Relaxed crystal structures

Ba8Bi6O21 (P-1), relaxed in r2SCAN:
{"group": "P-1", "cell": {"a": 8.786, "b": 10.733, "c": 13.78, "alpha": 97.61, "beta": 90.23, "gamma": 113.46}, "sites": [["Ba", "2i", 0.0429, 0.5684, 0.3618], ["Ba", "2i", 0.1, 0.71, 0.0708], ["Ba", "2i", 0.1748, 0.8571, 0.7904], ["Ba", "2i", 0.2314, -0.011, 0.5026], ["Ba", "2i", 0.329, 0.1493, 0.2082], ["Ba", "2i", 0.394, 0.2855, 0.9303], ["Ba", "2i", 0.4315, 0.8635, 0.2924], ["Ba", "2i", 0.4675, 0.4312, 0.6433], ["Bi", "1a", 0, 0, 0], ["Bi", "1d", 0.5, 0, 0], ["Bi", "2i", 0.0723, 0.1443, 0.7159], ["Bi", "2i", 0.151, 0.2846, 0.4275], ["Bi", "2i", 0.212, 0.4247, 0.1427], ["Bi", "2i", 0.2835, 0.5693, 0.8565], ["Bi", "2i", 0.3562, 0.7088, 0.5786], ["O", "2i", -0.0337, 0.945, 0.6268], ["O", "2i", 0.0269, 0.9451, 0.1532], ["O", "2i", 0.0295, 0.5676, 0.8737], ["O", "2i", 0.114, 0.7108, 0.5579], ["O", "2i", 0.1788, 0.3426, 0.8089], ["O", "2i", 0.1094, 0.2252, 0.0547], ["O", "2i", 0.1403, 0.3249, 0.2689], ["O", "2i", 0.169, 0.2274, 0.5824], ["O", "2i", 0.1371, 0.8275, 0.3156], ["O", "2i", 0.265, 1.0199, 0.9765], ["O", "2i", 0.3069, 0.6106, 0.2312], ["O", "2i", 0.2722, 0.587, 0.6988], ["O", "2i", 0.2784, 0.5189, 0.0115], ["O", "2i", 0.2674, 0.5171, 0.4831], ["O", "2i", 0.285, 0.1199, 0.7449], ["O", "2i", 0.4104, 0.3071, 0.3988], ["O", "2i", 0.4313, 0.8791, 0.683], ["O", "2i", 0.4085, 0.9028, 0.1176], ["O", "2i", 0.3976, 0.7997, 0.9089], ["O", "2i", 0.4473, 0.822, 0.4666], ["O", "2i", 0.4521, 0.4125, 0.1485]]}

BiO2 (P42/mnm), relaxed in r2SCAN:
{"group": "P4_2/mnm", "cell": {"a": 5.105, "c": 3.531}, "sites": [["Bi", "2a", 0, 0, 0], ["O", "4f", 0.3076, 0.3076, 0]]}

Ba4Bi3SnO12 (Im-3m), relaxed in r2SCAN:
{"group": "Im-3m", "cell": {"a": 8.623}, "sites": [["Ba", "8c", 0.25, 0.25, 0.25], ["Sn", "2a", 0, 0, 0], ["Bi", "6b", 0, 0.5, 0.5], ["O", "12d", 0.25, 0, 0.5], ["O", "12e", 0.2413, 0, 0]]}

La2BiO2 (I4/mmm), relaxed in r2SCAN:
{"group": "I4/mmm", "cell": {"a": 4.077, "c": 14.239}, "sites": [["La", "4e", 0, 0, 0.3353], ["Bi", "2a", 0, 0, 0], ["O", "4d", 0, 0.5, 0.25]]}

Ba6Bi7O21 (R-3), relaxed in r2SCAN:
{"group": "R-3", "cell": {"a": 16.165, "c": 7.469}, "sites": [["Ba", "18f", 0.2373, 0.1906, 0.3344], ["Bi", "3b", 0, 0, 0.5], ["Bi", "18f", 0.0468, 0.236, 0.1657], ["O", "18f", 0.0251, 0.1268, 0.3485], ["O", "18f", 0.2285, 0.0781, 0.0038], ["O", "18f", 0.2647, 0.3095, 0.6623], ["O", "9e", 0.5, 0, 0]]}

Ba5Bi6O18 (R3m), relaxed in r2SCAN:
{"group": "R3m", "cell": {"a": 6.045, "c": 43.239}, "sites": [["Ba", "3a", 0, 0, 0.3618], ["Ba", "3a", 0, 0, 0.6357], ["Ba", "3a", 0, 0, 0.0897], ["Ba", "3a", 0, 0, 0.9116], ["Ba", "3a", 0, 0, 0.1829], ["Bi", "3a", 0, 0, 0.8246], ["Bi", "3a", 0, 0, -0.0015], ["Bi", "3a", 0, 0, 0.7239], ["Bi", "3a", 0, 0, 0.2727], ["Bi", "3a", 0, 0, 0.4491], ["Bi", "3a", 0, 0, 0.5468], ["O", "9b", 0.4951, 0.5049, 0.358], ["O", "9b", 0.4996, 0.5004, 0.6354], ["O", "9b", 0.4901, 0.5099, 0.0798], ["O", "9b", 0.5046, 0.4954, 0.9126], ["O", "9b", 0.4942, 0.5058, 0.8034], ["O", "9b", 0.5165, 0.4835, 0.1926]]}

Ba5Bi6O18 (P1), relaxed in r2SCAN:
{"group": "P1", "cell": {"a": 6, "b": 6.079, "c": 14.916, "alpha": 88.18, "beta": 79.17, "gamma": 119.42}, "sites": [["Ba", "1a", 0.2764, 0.6382, 0.0854], ["Ba", "1a", 0.7225, 0.3711, 0.9093], ["Ba", "1a", 0.8224, 0.9059, 0.2672], ["Ba", "1a", 0.1742, 0.1051, 0.7337], ["Ba", "1a", 0.6334, 0.8695, 0.5577], ["Bi", "1a", 0.3669, 0.2922, 0.4649], ["Bi", "1a", -0.0026, 0.0037, 0.9985], ["Bi", "1a", 0.5494, 0.2708, 0.1733], ["Bi", "1a", 0.4467, 0.7394, 0.8235], ["Bi", "1a", 0.095, 0.5365, 0.3445], ["Bi", "1a", 0.8964, 0.4816, 0.647], ["O", "1a", 0.7404, 0.1047, 0.0816], ["O", "1a", 0.7972, 0.6246, 0.0743], ["O", "1a", 0.2703, 0.1501, 0.0843], ["O", "1a", 0.3662, 0.4604, 0.2404], ["O", "1a", 0.3028, 0.8957, 0.2521], ["O", "1a", 0.8652, 0.3892, 0.2399], ["O", "1a", 0.8138, 0.6149, 0.4075], ["O", "1a", 0.9641, 0.1763, 0.4094], ["O", "1a", 0.3994, 0.6609, 0.4141], ["O", "1a", 0.1597, 0.3595, 0.587], ["O", "1a", 0.0818, 0.8483, 0.5844], ["O", "1a", 0.5896, 0.2932, 0.5826], ["O", "1a", 0.6375, 0.5625, 0.7485], ["O", "1a", 0.6939, 0.1074, 0.7396], ["O", "1a", 0.145, 0.6127, 0.7487], ["O", "1a", 0.2544, 0.9066, 0.9107], ["O", "1a", 0.202, 0.3814, 0.9181], ["O", "1a", 0.7286, 0.8577, 0.9096]]}
